Relaxed structures: P4/mbm RbAlF4(100) on Pnma Li3PO4(110)

2 cells of RbAlF4(100) on 1 of Li3PO4(110), with [010] along [001]; the film is strained by −3.4% and −3.9% in the plane and +2.5% along its normal. The learned potential PET-MAD placed the film on the substrate, for up to three pairs of terminations. DFT then relaxed up to 6 Å on each side of the interface, with the rest of the substrate held and the rest of the film rigid, and the same atoms of each slab alone.

The slab of Pnma Li3PO4(110) alone (42 Li, 56 O and 14 P atoms), relaxed in r2SCAN+rVV10:
112
Lattice="4.8759 0 0 0 12.0431 0 0 0 33.6" pbc="T T F"
Li 4.011 8.983 6.894
O 0.94 9.011 7.006
P 1.454 9.131 8.439
O 3.021 9.152 8.422
O 3.414 3.466 8.624
Li 1.541 6.204 8.646
Li 1.506 3.213 8.679
O 3.398 5.993 8.717
O 1.008 7.872 9.245
O 0.941 10.382 9.157
O 0.609 4.723 9.336
P 3.927 4.709 9.366
Li 3.892 7.681 9.386
Li 3.947 10.436 9.43
Li 3.359 1.81 9.466
O 1.479 1.611 9.641
O 3.47 4.662 10.852
O 4.272 1.546 11.055
P 0.948 1.575 11.08
Li 1.465 4.617 11.102
Li 0.986 10.658 11.055
Li 0.968 7.73 11.178
O 3.848 7.936 11.283
O 3.874 10.461 11.309
O 1.451 0.313 11.814
O 1.413 2.841 11.838
Li 3.402 0.142 12.01
Li 3.446 3.058 11.97
Li 3.912 6.143 12.007
O 1.811 9.221 12.029
P 3.353 9.192 12.025
O 1.002 6.082 12.253
O 3.872 9.186 13.474
Li 1.485 3.088 13.736
P 1.511 6.079 13.715
O 3.054 6.066 13.707
Li 0.953 9.117 13.722
Li 1.447 0.16 13.775
O 3.444 0.383 13.905
O 3.441 2.906 13.917
O 1.004 4.811 14.434
O 1.006 7.333 14.446
P 3.949 1.638 14.636
O 0.616 1.651 14.643
Li 3.923 4.629 14.615
Li 3.885 7.557 14.576
Li 3.391 10.643 14.629
O 1.435 10.574 14.877
O 3.441 1.638 16.093
Li 1.485 1.569 16.341
P 0.927 10.574 16.334
O 4.26 10.561 16.327
Li 0.99 4.655 16.394
Li 0.953 7.583 16.355
O 3.87 4.878 16.524
O 3.872 7.401 16.537
O 1.435 9.306 17.053
O 1.432 11.829 17.065
Li 3.429 0.009 17.195
Li 3.923 3.095 17.249
Li 3.391 9.124 17.235
O 1.822 6.146 17.263
P 3.365 6.133 17.256
O 1.004 3.026 17.496
O 3.872 6.133 18.713
O 3.054 3.013 18.947
Li 1.485 0.035 18.974
P 1.511 3.026 18.954
Li 0.953 6.064 18.96
Li 1.447 9.15 19.014
O 3.444 9.373 19.144
O 3.441 11.896 19.156
O 1.004 1.758 19.672
O 1.006 4.281 19.685
Li 3.885 4.504 19.815
Li 3.923 1.576 19.854
Li 3.391 7.59 19.868
O 0.616 10.641 19.882
P 3.949 10.628 19.875
O 1.435 7.521 20.116
O 3.441 10.625 21.337
Li 1.006 1.602 21.63
Li 0.965 4.521 21.591
P 0.916 7.516 21.569
O 4.248 7.486 21.561
Li 1.472 10.566 21.591
O 3.849 1.816 21.752
O 3.884 4.342 21.776
O 1.433 6.249 22.289
O 1.41 8.771 22.312
Li 3.411 8.975 22.422
Li 3.898 0.043 22.507
O 1.83 3.108 22.539
P 3.383 3.08 22.512
Li 3.426 6.045 22.54
O 1.029 12.042 22.754
O 3.918 3.044 23.949
Li 0.921 2.853 24.137
Li 1.506 6.281 24.177
Li 1.452 9.031 24.221
P 1.482 12 24.242
O 3.041 11.992 24.272
O 3.373 6.341 24.436
O 3.449 8.852 24.356
Li 3.936 1.457 24.938
O 0.956 10.718 24.896
O 0.963 1.201 24.978
Li 3.976 10.514 24.978
O 0.577 7.562 25.192
P 3.885 7.59 25.164
O 3.357 7.701 26.591
Li 1.554 7.738 26.743
